Relaxed point defects in C3Al2Y2 (R-3m)

Each is one defect in a periodic cell, named by the atoms that it adds and removes. Nearby atoms may have rearranged, and its site needn't be the most stable one. Unless it was free, the lattice is the bulk crystal's, which may come from another functional.

One Al vacancy (Al13C21Y14), relaxed in r2SCAN:
48
Lattice="8.7919 3.0456 0 -1.7584 -9.1368 0 -1.7584 -1.0152 -9.1199" pbc="T T T"
C 1.752 -7.104 -9.098
C 0.003 -4.063 -9.117
C 3.519 -4.054 -9.107
C 1.745 -1.025 -9.107
C 5.272 -1.023 -9.087
C 7.039 2.035 -9.069
Y 0.003 -8.12 -7.696
Y -1.761 -5.089 -7.695
Y 1.751 -5.072 -7.686
Y 3.515 -2.029 -7.707
Y 5.262 -5.133 -7.582
Y -0.051 -1.993 -7.57
Y 5.332 1.036 -7.556
C -1.595 -9.041 -5.941
C -0.004 -6.094 -5.857
C 3.348 -5.997 -5.938
C 5.248 -3.095 -5.856
C 1.729 -3.001 -5.852
C 7.033 -0.196 -5.94
C 3.568 0 -5.857
Al -1.73 -7.108 -5.382
Al 1.737 -7.078 -5.382
Al -0.018 -4.092 -5.382
Al 3.455 -4.06 -5.382
Al 5.302 -1.072 -5.384
Al 1.789 -0.963 -5.384
Al -1.912 -9.23 -3.881
Al 3.671 -6.179 -3.879
Al 7.029 0.171 -3.877
Al -0.006 -6.095 -3.71
Al 5.263 -3.064 -3.721
Al 1.744 -3.028 -3.723
Al 3.536 0.002 -3.723
C -1.777 -7.121 -3.259
C 1.772 -7.113 -3.263
C 3.52 -4.075 -3.259
C -0.004 -4.046 -3.261
C 1.742 -1.011 -3.258
C 5.283 -1.006 -3.264
C 7.033 2.027 -3.035
Y -0.036 -8.149 -1.416
Y 1.787 -5.094 -1.441
Y 5.282 -5.097 -1.399
Y -0.025 -2.018 -1.398
Y 3.508 -2.026 -1.386
Y 7.028 -2.007 -1.418
Y 5.297 1.028 -1.402
C -0.004 -6.096 -0.026
